Relaxed structures: amorphous SiO2/HfO2 with an oxide layer of 75% La and 25% Gd

Each slab has the added oxide between SiO2 below and HfO2 above. Learned potentials melted, quenched and relaxed it. DFT then relaxed only its middle, for up to 12 steps.

A slab (Gd2Hf24La6O108Si24), relaxed in r2SCAN:
164
Lattice="10.5 0 0 0 10.5 0 0 0 30" pbc="T T F"
O 4.413 2.258 5.491
O 3.94 5.146 5.541
O 2.058 3.404 5.68
O 4.41 7.723 5.795
O 5.436 10.142 5.882
O 2.868 0.084 5.952
Si 3.628 3.621 6.025
O 1.858 6.798 5.95
O 9.622 7.086 5.999
Si 4.308 0.776 6.239
O 0.536 1.276 6.188
O 7.02 7.79 6.157
Si 3.434 6.524 6.277
Si 5.616 8.594 6.446
O 0.703 9.109 6.369
O 10.113 3.799 6.52
Si 0.883 2.815 6.609
O 7.891 5.193 6.63
Si 0.564 7.515 6.627
Si 1.424 10.497 6.688
Si 8.194 6.815 6.75
O 8.135 2.381 7.341
Si 8.693 3.921 7.294
O 3.928 3.719 7.614
O 4.317 1.161 7.831
O 3.536 6.479 7.887
O 1.507 2.741 8.125
O 5.439 8.671 8.063
O 0.491 7.145 8.223
O 1.609 0.13 8.31
O 8.406 7.182 8.331
O 6.822 0.281 8.359
Si 7.302 1.797 8.625
Si 4.563 2.6 8.568
O 6.127 2.892 8.666
O 8.848 4.271 8.854
Si 1.221 1.483 9.112
O 10.11 1.349 9.228
Si 6.03 9.64 9.213
Si 2.936 6.916 9.317
Si 9.74 7.282 9.27
O 2.939 8.429 9.819
O 9.793 8.683 10.034
O 7.812 1.905 10.135
O 4.052 2.436 10.096
O 7.25 9.195 10.231
O 4.859 10.031 10.203
O 2.667 5.787 10.332
Si 9.059 4.543 10.438
O 9.798 6.026 10.353
Si 9.334 1.706 10.605
O 1.649 1.826 10.588
O 9.841 3.211 11.071
Si 3.702 9.313 11.079
Si 8.662 9.327 11.077
Si 3.113 1.835 11.279
O 7.724 4.588 11.316
O 9.269 0.334 11.466
O 3.084 0.22 11.697
O 3.973 8.291 12.25
O 8.608 8.485 12.408
La 3.507 5.289 12.511
O 3.098 2.775 12.563
O 5.615 5.24 12.577
Si 7.04 4.539 12.814
O 6.7 3.027 13.458
O 8.017 5.367 13.814
O 5.048 0.687 13.863
O 7.741 0.743 14.155
Gd 9.102 7.546 14.248
La 2.212 1.225 14.337
Si 6.322 1.603 14.267
O 3.417 6.532 14.373
La 4.304 8.828 14.646
O 10.446 1.555 14.667
Si 9.116 0.683 15.044
O 9.641 9.651 15.267
O 2.204 9.677 15.491
O 0.311 7.365 15.708
O 7.582 7.438 15.722
O 6.019 1.976 15.85
O 4.958 4.919 15.897
Si 3.833 6.125 15.926
O 2.418 2.424 16.152
La 7.496 4.964 16.158
O 9.895 4.524 16.276
O 8.671 1.396 16.454
O 4.421 7.537 16.456
O 2.539 5.468 16.641
Hf 0.677 9.108 16.808
Gd 4.205 3.239 17.141
Hf 0.552 5.936 17.134
La 0.255 2.543 17.174
Hf 6.965 1.348 17.619
Hf 7.697 8.076 17.587
O 6.646 9.835 17.739
O 6.723 3.46 17.794
O 9.352 9.358 17.973
O 1.235 0.24 18.09
O 6.626 6.341 18.084
O 9.254 6.666 18.113
O 1.286 7.645 18.166
O 1.006 4.45 18.48
O 5.103 1.447 18.568
O 8.541 1.429 19.05
O 4.463 4.057 19.267
Hf 6.359 4.795 19.346
O 8.477 4.543 19.524
O 2.532 2.402 19.741
O 7.613 8.266 19.734
Hf 8.899 9.884 19.889
Hf 1.832 0.427 19.957
Hf 8.804 6.561 20.139
O 2.656 9.027 20.075
Hf 1.51 7.441 20.236
La 5.325 9.144 20.193
Hf 4.707 2.29 20.287
Hf 1.584 4.15 20.302
O 10.134 8.273 20.39
Hf 8.602 2.813 20.497
O 6.552 3.085 20.593
O 2.788 5.849 20.625
O 10.496 3.115 20.727
O 6.985 0.112 20.794
O 10.479 0.38 20.769
O 3.752 0.54 20.843
O 0.112 5.799 20.797
O 6.918 5.975 20.867
O 1.652 1.9 22.428
O 5.153 1.898 22.426
O 8.654 1.898 22.426
O 5.152 7.149 22.431
O 8.657 7.147 22.434
O 1.652 7.151 22.436
O 1.654 4.625 22.628
O 5.153 4.624 22.627
O 8.656 4.623 22.626
O 1.655 9.873 22.625
O 5.155 9.872 22.623
O 8.658 9.871 22.626
Hf 3.405 0.487 22.911
Hf 6.907 0.486 22.91
Hf 10.406 0.487 22.913
Hf 3.404 5.739 22.919
Hf 6.905 5.736 22.917
Hf 10.405 5.739 22.92
Hf 5.154 3.149 24.012
Hf 8.655 3.149 24.012
Hf 1.654 3.151 24.014
Hf 1.655 8.403 24.018
Hf 5.155 8.402 24.015
Hf 8.657 8.401 24.017
O 3.407 1.856 24.382
O 6.904 1.857 24.38
O 10.402 1.855 24.385
O 3.403 4.297 24.442
O 6.904 4.297 24.44
O 10.405 4.296 24.442
O 3.41 7.108 24.391
O 6.902 7.108 24.386
O 10.403 7.106 24.394
O 3.404 9.549 24.439
O 6.906 9.549 24.438
O 10.407 9.548 24.442

A slab (Gd2Hf24La6O108Si24), relaxed in r2SCAN:
164
Lattice="10.5 0 0 0 10.5 0 0 0 30" pbc="T T F"
O 0.461 9.756 5.441
O 0.655 1.933 5.547
O 9.621 7.134 5.636
O 3.019 0.403 5.874
O 9.746 4.379 5.941
Si 1.363 0.512 6.051
Si 9.87 8.713 6.135
O 8.379 9.39 6.125
Si 10.28 2.947 6.532
Si 9.252 5.818 6.584
O 5.738 10.232 6.554
Si 4.124 10.233 6.931
O 7.651 5.815 6.99
O 3.642 8.702 6.992
O 8.962 2.128 7.069
O 4.944 6.432 7.068
Si 7.14 9.61 7.182
O 2.16 6.698 7.531
O 0.056 8.493 7.588
O 1.25 0.537 7.667
Si 3.674 7.267 7.703
O 0.745 3.134 7.847
Si 6.43 6.566 7.782
O 6.796 8.162 7.845
O 10.139 5.967 7.941
Si 0.728 7.141 8.183
O 7.773 0.113 8.295
O 4.055 0.388 8.425
Si 8.644 1.46 8.521
Si 0.999 1.764 8.704
O 10.056 1.353 9.336
O 6.143 5.999 9.304
O 3.961 7.389 9.298
O 7.782 2.423 9.528
Si 3.208 0.366 9.82
O 2.193 1.67 9.755
O 0.811 7.445 9.757
O 2.424 9.47 10.133
Si 5.165 6.92 10.316
La 9.196 5.174 10.7
Si 1.443 8.407 10.917
O 4.181 0.662 11.066
Si 7.559 1.919 11.097
O 5.947 8.027 11.109
O 4.374 5.873 11.267
O 8.792 7.064 11.293
O 7.694 0.386 11.365
O 6.156 2.612 11.561
O 0.682 5.033 11.646
O 0.457 9.372 11.785
O 8.684 2.835 11.954
O 1.964 7.344 12.027
La 7.8 8.764 12.347
Si 3.764 0.487 12.618
Si 1.342 5.98 12.748
O 2.17 0.69 12.844
Si 4.221 5.669 12.838
Si 5.645 2.879 13.072
O 4.1 9.507 13.107
O 5.1 4.367 13.156
Si 0.936 10.118 13.192
O 4.552 1.699 13.449
O 8.641 4.905 13.427
O 2.722 5.337 13.398
Si 8.529 3.278 13.522
O 10.122 0.467 13.595
O 4.683 6.915 13.761
O 7.008 2.826 14.009
O 0.331 6.202 14.007
Si 4.703 8.505 14.252
O 6.247 8.971 14.335
O 1.357 9.172 14.391
Si 9.265 6.059 14.537
O 8.525 7.478 14.522
O 9.507 2.634 14.631
Si 9.931 1.038 15.139
O 3.908 8.56 15.635
O 4.817 3.751 15.697
O 8.887 0.014 15.818
O 0.824 1.272 15.935
La 3.408 2.035 15.923
O 9.086 5.258 15.94
Gd 3.572 5.593 16.049
O 2.164 3.853 16.204
La 7.341 8.963 16.36
La 6.832 3.747 16.643
La 1.794 8.933 16.59
Gd 0.098 3.711 16.727
O 5.374 1.278 16.84
O 5.527 6.244 16.899
O 1.801 6.704 16.916
O 8.788 2.398 17.146
O 3.156 10.325 18.381
O 3.556 5.177 18.515
O 7.184 10.457 18.471
O 0.089 0.014 18.617
O 10.493 5.172 18.594
O 7.241 7.761 18.585
O 3.488 2.357 18.669
O 0.325 2.546 18.706
O 7.227 5.18 18.658
O 3.568 7.674 18.715
O 10.489 7.742 18.688
Hf 5.308 1.183 18.785
Hf 8.828 1.254 18.773
O 6.851 2.53 18.761
Hf 5.304 6.405 18.848
Hf 1.819 6.394 18.924
Hf 8.857 6.387 19.111
Hf 1.773 1.119 19.166
Hf 7.072 9.102 20.143
O 5.249 10.148 20.131
Hf 0.09 3.838 20.244
Hf 3.588 3.788 20.153
Hf 3.523 9.038 20.158
Hf 0 9.107 20.204
Hf 7.054 3.844 20.253
O 5.309 4.93 20.309
O 1.832 4.912 20.363
O 8.789 10.186 20.385
O 8.835 2.429 20.506
O 8.858 4.974 20.551
O 1.788 7.664 20.596
O 5.383 7.689 20.592
O 1.787 10.191 20.559
O 1.838 2.424 20.719
O 5.238 2.416 20.654
O 8.796 7.666 20.672
O 0.056 3.573 22.302
O 3.553 3.575 22.299
O 7.054 3.576 22.3
O 0.058 8.826 22.296
O 3.556 8.825 22.297
O 7.058 8.826 22.297
O 0.055 1.047 22.496
O 3.555 1.048 22.492
O 7.057 1.05 22.494
O 0.052 6.298 22.496
O 3.556 6.298 22.495
O 7.053 6.298 22.494
Hf 1.805 2.162 22.784
Hf 5.306 2.163 22.782
Hf 8.807 2.163 22.785
Hf 1.804 7.412 22.78
Hf 5.305 7.413 22.781
Hf 8.803 7.412 22.782
Hf 0.054 4.826 23.886
Hf 3.554 4.825 23.884
Hf 7.052 4.826 23.884
Hf 0.055 10.073 23.883
Hf 3.555 10.076 23.882
Hf 7.056 10.076 23.882
O 1.806 0.721 24.31
O 5.304 0.722 24.306
O 8.804 0.722 24.311
O 1.805 3.53 24.257
O 5.304 3.529 24.254
O 8.806 3.531 24.257
O 1.804 5.971 24.307
O 5.304 5.972 24.309
O 8.801 5.971 24.31
O 1.804 8.78 24.251
O 5.307 8.782 24.252
O 8.805 8.781 24.253

A slab (Gd2Hf24La6O108Si24), relaxed in r2SCAN:
164
Lattice="10.5 0 0 0 10.5 0 0 0 30" pbc="T T F"
O 3.448 8.718 5.416
O 6.03 9.548 5.546
O 0.634 7.739 5.571
O 8.596 8.468 5.904
O 4.009 0.845 6.012
Si 2.166 7.961 6.142
Si 4.506 9.771 6.127
O 7.993 0.663 6.177
O 9.42 3.087 6.296
Si 7.485 9.611 6.319
O 9.349 5.873 6.387
O 2.666 6.396 6.368
O 3.148 3.468 6.479
Si 9.773 7.464 6.46
O 10.472 0.589 6.562
Si 9.185 1.55 6.855
Si 3.411 1.947 7.075
Si 9.834 4.478 7.101
Si 2.521 4.906 7.076
O 0.948 4.583 7.25
O 1.863 9.152 7.256
Si 1.078 0.036 7.617
O 2.069 1.305 7.733
O 4.611 9.432 7.725
O 7.209 9.273 7.881
O 10.144 7.732 8.037
O 4.399 2.02 8.372
O 3.348 5.159 8.433
O 8.902 1.745 8.456
O 9.188 4.302 8.589
Si 5.838 8.989 8.679
O 0.243 10.16 8.957
O 5.655 7.423 9.068
O 6.752 3.218 9.197
Si 8.405 3.061 9.276
Si 10.349 8.614 9.393
Si 5.266 2.593 9.61
O 5.769 9.84 10.029
Si 3.547 4.907 10.053
O 8.933 8.679 10.243
O 0.976 7.946 10.282
O 4.053 3.384 10.366
O 4.988 5.505 10.615
Si 5.337 7.09 10.625
O 9.006 2.973 10.774
O 5.752 1.734 10.919
O 2.38 5.425 10.984
Si 6.102 0.211 11.318
O 6.783 7.156 11.332
O 4.15 7.865 11.339
O 7.671 0.065 11.659
Si 8.755 9.348 11.707
Gd 2.121 7.371 11.903
O 10.254 9.811 12.05
Si 9.677 2.862 12.23
O 2.366 10.447 12.225
O 0.348 1.759 12.434
O 5.131 10.361 12.556
O 8.525 5.812 12.73
Si 0.827 0.24 12.78
O 10.482 4.171 12.787
Si 7.426 7.022 12.795
O 8.255 8.404 12.941
La 5.76 4.115 13.042
O 8.358 2.691 13.176
Si 3.673 10.279 13.241
Si 9.868 5.456 13.568
O 0.539 6.606 13.661
O 6.264 6.552 13.808
O 3.469 8.908 14.092
O 4.121 3.996 14.243
O 0.834 10.415 14.336
O 3.548 0.896 14.439
Si 8.115 2.346 14.777
O 7.805 0.794 15.009
O 6.797 3.24 15.127
O 9.523 5.247 15.133
La 2.269 2.927 15.155
O 9.52 2.66 15.588
La 5.18 7.745 15.706
O 9.343 8.126 15.692
Hf 0.351 6.94 15.785
Hf 2.438 10.046 15.769
O 1.647 8.287 16.126
O 1.388 5.087 16.264
La 9.714 0.132 16.359
O 1.608 1.184 16.444
O 6.908 9.055 16.568
O 3.838 6.18 16.683
O 6.835 6.42 16.781
La 6.133 0.692 16.897
Hf 9.725 4.137 17.02
O 3.962 9.728 17.007
La 5.784 4.433 17.077
O 3.319 3.721 17.219
Si 2.684 5.219 17.287
Hf 8.206 7.768 17.334
O 9.942 6.213 17.659
O 8.119 1.124 17.797
O 8.039 3.934 17.845
O 9.631 9.152 18.12
O 0.323 3.228 18.447
O 5.826 2.537 18.556
O 2.127 5.79 18.745
O 1.596 9.903 18.684
O 5.575 9.909 18.923
Hf 3.511 9.766 19.068
O 5.159 5.875 19.207
O 7.821 7.771 19.322
Gd 8.031 2.33 19.608
O 3.323 1.296 19.747
Hf 0.02 5.953 19.709
Hf 10.497 9.666 19.828
Hf 1.643 2.664 19.99
O 8.747 5.281 20.013
O 3.367 8.025 19.986
O 8.681 0.086 20.167
Hf 4.843 2.561 20.247
Hf 6.945 6.102 20.248
Hf 6.98 9.529 20.232
O 3.347 3.927 20.273
Hf 3.54 6.1 20.264
O 0.299 7.754 20.563
O 0.653 1.04 20.653
O 0.768 4.387 20.736
O 6.148 1.01 20.769
O 6.164 4.168 20.76
O 6.003 7.808 20.866
O 2.112 2.597 22.343
O 7.362 2.587 22.344
O 2.115 6.085 22.338
O 7.364 6.089 22.341
O 2.114 9.588 22.342
O 7.365 9.583 22.343
O 4.837 2.587 22.537
O 10.085 2.591 22.534
O 4.839 6.086 22.534
O 10.088 6.089 22.531
O 4.839 9.586 22.534
O 10.09 9.592 22.537
Hf 0.703 0.842 22.827
Hf 5.953 0.836 22.828
Hf 0.706 4.34 22.824
Hf 5.954 4.338 22.827
Hf 0.706 7.838 22.822
Hf 5.957 7.836 22.827
Hf 3.369 2.588 23.925
Hf 8.619 2.589 23.927
Hf 3.37 6.086 23.923
Hf 8.622 6.087 23.924
Hf 3.37 9.585 23.925
Hf 8.62 9.586 23.926
O 2.076 0.844 24.296
O 4.516 0.835 24.35
O 7.326 0.837 24.297
O 2.077 4.344 24.3
O 7.328 4.341 24.297
O 9.77 4.339 24.35
O 2.078 7.837 24.294
O 7.329 7.838 24.301
O 9.77 7.837 24.347
O 9.767 0.84 24.352
O 4.519 4.337 24.351
O 4.519 7.836 24.351

A slab (Gd2Hf24La6O108Si24), relaxed in r2SCAN:
164
Lattice="10.5 0 0 0 10.5 0 0 0 29" pbc="T T F"
O 6.463 9.793 5.033
O 0.962 0.732 5.086
O 8.982 10.395 5.094
O 3.79 0.089 5.314
O 9.45 2.54 5.335
O 8.366 7.775 5.271
O 7.145 3.904 5.414
O 9.337 5.275 5.644
Si 7.912 9.303 5.612
Si 9.97 1.032 5.694
O 4.889 5.607 5.717
O 4.597 8.189 5.761
Si 5.062 9.721 5.871
Si 2.286 0.317 5.95
O 4.737 3.018 5.957
Si 8.681 3.822 5.982
Si 5.747 4.28 6.149
Si 9.066 6.73 6.326
Si 4.341 6.861 6.622
O 0.046 7.358 6.656
O 1.889 9.407 6.662
O 2.49 1.681 6.824
O 2.732 6.909 6.967
Si 3.699 2.698 7.147
Si 1.471 7.931 7.22
O 7.829 9.237 7.246
O 9.979 0.842 7.31
O 5.452 10.163 7.41
O 8.748 3.639 7.601
O 8.011 6.479 7.585
O 3.157 4.156 7.687
O 6.177 4.528 7.699
O 5.326 6.929 7.931
O 0.675 4.201 8.326
Si 6.609 5.971 8.306
Si 6.807 9.943 8.3
O 4.516 2.015 8.366
O 7.752 0.688 8.792
Si 9.383 0.794 8.817
O 1.21 8.136 8.784
Si 9.721 3.722 8.889
Si 2.184 4.307 8.998
O 9.735 2.219 9.542
O 10.04 10.048 9.628
O 6.156 9.393 9.69
Si 4.309 2.334 9.929
O 9.15 4.804 9.932
O 6.963 6.149 9.871
O 9.389 7.509 9.9
Si 0.136 8.549 9.902
O 2.567 2.812 9.967
O 2.639 5.45 9.97
Si 8.536 6.226 10.408
O 3.634 8.94 10.536
O 5.186 3.484 10.559
O 4.512 0.912 10.688
Si 4.997 9.822 10.776
O 1.014 8.477 11.272
Si 1.861 2.839 11.672
O 0.58 3.746 11.722
La 4.211 5.285 11.741
Si 2.587 8.537 11.74
O 1.377 1.305 11.997
O 8.48 6.334 11.984
O 5.52 9.71 12.281
O 3.211 3.255 12.43
O 3.132 7.241 12.509
O 2.665 9.718 12.876
La 9.193 2.719 13.013
O 6.049 6.256 13.13
Si 1.575 0.367 13.35
La 5.124 1.573 13.367
Si 7.659 6.177 13.403
O 7.32 1.54 13.574
O 0.204 10.194 13.803
O 8.117 4.702 13.907
La 5.051 8.328 14.126
O 8.229 7.405 14.309
O 2.323 1.274 14.438
La 0.051 8.027 14.735
O 9.383 2.581 15.168
O 4.315 3.368 15.173
O 4.822 0.628 15.367
O 4.052 6.29 15.639
O 3.35 8.79 15.721
O 6.543 8.975 15.776
La 7.993 0.759 15.911
Hf 3.236 1.936 16.063
Gd 8.61 4.389 16.131
Hf 5.223 4.753 16.295
O 6.834 5.959 16.26
O 9.621 6.363 16.297
O 9.385 9.217 16.274
O 1.577 6.93 16.484
Si 3.137 7.365 16.46
Hf 7.861 7.683 16.616
O 6.672 3.277 16.699
O 1.667 2.709 16.923
Gd 5.148 9.648 17.435
O 6.618 0.724 17.827
O 9.607 1.007 17.755
O 3.959 1.186 17.912
O 3.865 7.62 17.905
O 4.468 4.128 17.998
O 9.909 4.339 18.073
Hf 0.304 6.364 18.124
O 9.299 7.757 18.222
O 6.883 8.379 18.329
Hf 5.872 2.423 18.423
Hf 10.264 9.695 18.442
Hf 0.395 2.393 18.457
O 1.305 0.459 18.935
O 1.232 8.192 18.851
O 2.01 5.726 19.085
O 7.358 5.882 19.392
O 2.047 2.825 19.645
O 7.214 3.051 19.561
Hf 3.035 1.016 19.743
Hf 3.345 4.386 19.713
Hf 2.992 7.676 19.708
Hf 8.616 4.358 19.784
Hf 8.084 7.633 19.799
O 3.907 9.579 19.893
O 4.52 2.537 20.149
O 9.44 9.458 20.149
O 9.906 2.794 20.202
O 9.803 6.172 20.152
O 4.266 6.139 20.258
O 3.22 0.869 21.835
O 8.473 0.875 21.82
O 3.221 4.358 21.841
O 8.473 4.37 21.821
O 3.223 7.857 21.834
O 8.475 7.868 21.818
O 0.498 0.871 22.03
O 5.743 0.871 22.018
O 0.498 4.369 22.033
O 5.745 4.369 22.024
O 0.501 7.871 22.025
O 5.747 7.867 22.014
Hf 4.626 2.619 22.32
Hf 9.882 2.621 22.312
Hf 4.628 6.117 22.319
Hf 9.884 6.121 22.308
Hf 4.63 9.617 22.311
Hf 9.885 9.62 22.309
Hf 1.966 0.867 23.421
Hf 7.214 0.871 23.403
Hf 1.964 4.366 23.425
Hf 7.217 4.371 23.405
Hf 1.965 7.866 23.419
Hf 7.216 7.87 23.4
O 0.813 2.618 23.849
O 3.257 2.611 23.799
O 6.065 2.62 23.84
O 8.504 2.624 23.777
O 0.813 6.121 23.846
O 3.256 6.115 23.794
O 6.066 6.124 23.84
O 8.505 6.124 23.772
O 0.814 9.618 23.847
O 3.257 9.612 23.782
O 6.065 9.62 23.833
O 8.504 9.621 23.77

A slab (Gd2Hf24La6O108Si24), relaxed in r2SCAN:
164
Lattice="10.5 0 0 0 10.5 0 0 0 30" pbc="T T F"
O 3.967 4.629 5.492
O 3.258 1.998 5.727
O 1.226 3.705 5.783
O 4.621 7.228 5.825
Si 2.859 3.557 6.087
O 6.643 5.344 6.155
Si 5.016 5.669 6.239
O 9.304 4.615 6.535
O 6.356 9.007 6.489
O 3.869 9.921 6.544
O 9.648 1.973 6.555
O 8.404 7.239 6.593
O 8.76 9.915 6.716
Si 10.417 3.417 6.766
Si 4.815 8.59 6.759
Si 8.084 5.656 6.92
Si 3.644 0.997 6.974
Si 7.81 8.662 7.121
Si 8.967 0.831 7.504
O 5.014 1.647 7.562
O 2.965 3.715 7.698
O 4.716 5.544 7.817
O 2.458 1.23 8.116
O 7.546 1.38 8.062
O 0.539 3.223 8.284
O 4.599 8.04 8.288
O 8.011 5.58 8.548
O 2.336 6.853 8.472
Si 6.07 1.26 8.71
Si 2.073 2.758 8.65
Si 3.93 6.607 8.714
O 9.85 0.458 8.799
O 7.625 8.585 8.754
O 5.637 10.237 9.078
O 10.43 6.488 9.272
O 0.984 8.976 9.364
Si 1.249 7.37 9.562
Si 9.123 5.647 9.744
Si 6.673 9.27 9.882
Si 0.328 10.346 9.936
O 5.603 2.104 10.126
O 2.309 3.306 10.121
O 4.143 5.944 10.168
O 9.497 4.137 10.279
O 1.362 0.982 10.502
O 5.948 8.178 10.821
O 7.525 10.261 10.811
O 8.543 6.39 11.048
O 1.883 6.96 11.026
Si 1.864 2.314 11.309
O 9.988 10.001 11.264
Si 3.213 6.054 11.472
O 8.734 1.901 11.662
Si 4.992 1.998 11.685
Si 9.494 3.324 11.679
Si 8.663 0.254 11.839
O 3.293 2.051 12.027
O 5.285 0.454 12.12
O 0.563 2.934 12.138
Si 5.656 7.623 12.297
O 2.727 4.865 12.406
O 4.154 7.011 12.446
Si 8.315 6.005 12.613
O 8.66 4.326 12.73
O 5.522 2.989 12.845
O 6.75 6.519 12.77
O 1.419 8.79 13.359
O 8.538 10.327 13.357
O 5.582 8.769 13.461
O 9.401 6.692 13.569
Si 5.114 10.342 13.607
La 1.71 6.496 14.016
O 3.527 10.494 13.975
Gd 9.823 8.847 14.454
Si 2.355 9.49 14.481
O 5.975 0.585 14.728
La 3.614 3.334 14.667
La 7.146 3.082 14.807
O 7.029 5.36 15.137
O 3.471 5.465 15.106
O 3.054 8.249 15.283
O 7.764 8.246 15.315
O 1.296 10.265 15.45
La 5.286 6.912 15.576
O 8.26 1.32 15.726
O 0.444 7.255 15.682
Hf 7.278 10.028 16.021
Gd 10.38 1.457 16.078
O 1.839 2.844 16.237
La 8.817 6.129 16.223
O 5.305 3.432 16.312
O 9.325 3.731 16.485
O 5.512 9.084 16.55
O 9.401 9.683 16.692
La 1.875 8.316 17.461
O 7.339 4.815 18.047
O 4.212 7.158 17.966
O 10.253 7.169 18.143
O 7.245 10.073 18.122
O 0.09 1.942 18.173
O 3.892 2.047 18.192
Hf 2.04 3.106 18.174
O 7.355 7.517 18.22
O 7.243 2.312 18.292
Hf 5.506 3.47 18.318
Hf 8.962 3.518 18.459
Hf 5.449 8.809 18.519
Hf 9.043 8.848 18.544
O 3.4 4.535 18.569
O 3.551 9.7 18.688
O 0.607 4.436 18.764
O 0.552 9.657 18.882
Hf 7.237 0.904 19.747
Hf 3.909 6.136 19.664
Hf 7.263 6.108 19.685
Hf 0.114 0.808 19.824
Hf 3.912 0.836 19.754
O 5.571 4.94 19.788
Hf 0.123 6.116 19.768
O 8.936 4.949 19.936
O 2.024 6.976 20.02
O 5.615 10.215 20.016
O 8.888 10.218 20.027
O 2.002 1.856 20.071
O 5.507 2.218 20.196
O 9.021 2.212 20.211
O 5.52 7.454 20.205
O 9.002 7.478 20.278
O 0.268 0.993 21.858
O 3.773 0.994 21.862
O 7.27 0.996 21.86
O 0.271 6.243 21.858
O 3.772 6.244 21.861
O 7.266 6.244 21.862
O 0.272 3.519 22.053
O 3.774 3.521 22.053
O 7.267 3.522 22.055
O 0.271 8.771 22.053
O 3.773 8.77 22.054
O 7.269 8.772 22.052
Hf 2.023 2.405 22.341
Hf 5.52 2.404 22.345
Hf 9.02 2.405 22.342
Hf 2.021 7.656 22.339
Hf 5.521 7.654 22.343
Hf 9.02 7.656 22.342
Hf 0.272 4.991 23.441
Hf 3.773 4.99 23.444
Hf 7.27 4.99 23.446
Hf 0.272 10.243 23.442
Hf 3.773 10.24 23.445
Hf 7.271 10.241 23.444
O 2.017 1.036 23.815
O 5.525 1.034 23.82
O 9.023 1.035 23.817
O 2.018 6.285 23.811
O 5.521 6.283 23.819
O 9.023 6.282 23.812
O 2.024 3.843 23.868
O 5.519 3.84 23.876
O 9.02 3.841 23.868
O 2.023 9.095 23.866
O 5.522 9.092 23.872
O 9.02 9.093 23.868

A slab (Gd2Hf24La6O108Si24), relaxed in r2SCAN:
164
Lattice="10.5 0 0 0 10.5 0 0 0 30" pbc="T T F"
O 2.502 4.258 5.279
O 5.231 5.897 5.502
O 10.445 3.09 5.698
Si 3.899 4.96 5.929
O 7.493 2.953 6.123
O 7.966 6.501 6.158
Si 1.437 3.488 6.293
O 4.702 3.563 6.257
Si 9.06 3.06 6.638
Si 6.396 6.218 6.646
O 0.376 6.528 6.671
O 3.147 6.063 6.902
O 2.119 2.193 6.957
Si 6.14 3.351 7.006
Si 9.309 6.097 7.041
O 9.16 4.525 7.283
O 5.918 7.503 7.501
O 6.425 4.864 7.583
Si 1.668 5.991 7.592
O 9.197 1.808 7.672
O 1.319 4.409 7.652
O 5.834 2.175 8.075
O 5.696 10.062 8.24
O 3.481 0.656 8.321
Si 2.323 1.757 8.509
O 9.209 6.753 8.489
Si 5.029 0.92 8.74
Si 6.169 8.598 8.661
O 7.749 8.847 8.852
O 0.892 1.212 9.031
O 1.892 6.64 9.072
Si 9.854 1.72 9.154
Si 8.71 7.743 9.605
O 2.846 2.671 9.758
O 8.957 0.544 9.941
O 9.348 3.01 9.978
O 5.553 1.204 10.246
O 5.604 8.239 10.185
O 9.733 8.633 10.506
Si 2.147 6.689 10.65
O 7.773 6.91 10.695
La 7.229 2.953 11.027
O 3.496 5.884 11.047
Si 8.983 9.964 11.119
O 2.333 8.235 11.184
O 0.765 6.111 11.307
Si 2.655 2.289 11.367
Si 6.698 7.912 11.381
O 1.112 1.756 11.578
O 7.486 9.38 11.615
O 3.485 1.111 12.026
Gd 5.371 0.265 12.217
O 2.994 3.636 12.162
O 5.598 4.458 12.187
Si 4.021 4.893 12.266
O 9.657 0.152 12.424
O 6.957 1.61 12.727
Si 0.63 0.796 12.783
O 5.986 7.504 12.764
Si 2.236 8.569 12.773
Si 0.386 6.14 12.887
O 1.496 9.963 13.104
O 9.413 6.666 13.269
O 0.649 4.614 13.378
O 1.505 7.267 13.45
O 3.725 8.695 13.403
O 3.85 5.599 13.706
O 0.491 1.822 14.024
Si 5.17 8.266 14.045
O 5.898 9.689 14.166
Si 0.381 3.418 14.464
Gd 5.863 5.229 14.733
La 7.89 0.147 14.938
O 9.335 3.557 14.887
Si 9.251 7.184 14.891
O 9.149 8.809 14.887
O 7.773 6.622 15.399
O 5.151 7.368 15.368
O 1.445 3.68 15.618
O 0.072 6.582 15.585
La 2.318 5.957 15.718
O 7.024 3.626 15.925
O 4.343 4.211 16.056
Si 8.584 3.309 16.322
O 8.657 1.706 16.647
O 7.119 9.489 16.898
O 5.158 1.653 17.229
Hf 6.943 7.494 17.176
Hf 5.586 3.507 17.397
O 9.13 4.259 17.488
La 2.289 2.909 17.625
O 5.997 5.679 17.563
O 2.299 5.414 17.88
O 8.534 7.051 18.159
O 0.92 1.148 18.261
La 9.216 0.081 18.388
La 5.375 10.448 18.723
O 4.292 3.876 19.073
O 7.058 3.89 19.149
Hf 8.909 5.356 19.147
O 5.96 7.765 19.054
O 3.383 9.229 19.22
O 0.67 3.851 19.307
O 0.4 9.254 19.309
O 3.453 1.446 19.353
Hf 5.71 5.609 19.586
O 7.434 9.944 19.602
Hf 1.928 0.129 19.666
Hf 1.933 5.472 19.854
O 0 6.331 19.888
O 3.954 6.316 20.116
O 9.006 1.737 20.283
O 7.46 6.271 20.436
O 5.716 1.656 20.669
Hf 7.206 8.331 20.724
Hf 3.996 2.76 20.806
Hf 0.161 2.765 20.869
Hf 7.337 2.812 20.854
Hf 0.295 8.085 20.891
Hf 3.629 8.132 20.875
O 1.605 1.472 21.083
O 1.956 6.962 21.205
O 2.229 4.071 21.311
O 9.012 4.139 21.258
O 5.552 4.199 21.334
O 5.426 9.084 21.348
O 9.03 8.935 21.379
O 1.981 9.39 21.389
O 0.257 2.913 22.982
O 3.754 2.913 22.983
O 7.256 2.916 22.981
O 0.258 8.164 22.984
O 3.756 8.164 22.985
O 7.259 8.165 22.984
O 0.261 0.189 23.178
O 3.76 0.189 23.178
O 7.261 0.19 23.176
O 0.263 5.441 23.179
O 3.761 5.44 23.178
O 7.262 5.442 23.176
Hf 2.011 4.325 23.468
Hf 5.511 4.326 23.466
Hf 9.011 4.327 23.466
Hf 2.01 9.576 23.47
Hf 5.51 9.577 23.468
Hf 9.01 9.577 23.468
Hf 0.261 1.662 24.566
Hf 3.761 1.662 24.567
Hf 7.262 1.663 24.565
Hf 0.263 6.912 24.569
Hf 3.763 6.91 24.569
Hf 7.263 6.911 24.568
O 2.007 2.955 24.941
O 5.508 2.956 24.937
O 9.008 2.956 24.938
O 2.008 8.205 24.944
O 5.509 8.206 24.94
O 9.011 8.206 24.942
O 2.012 0.514 24.992
O 5.513 0.515 24.991
O 9.011 0.515 24.992
O 2.014 5.763 24.993
O 5.514 5.765 24.992
O 9.012 5.765 24.992
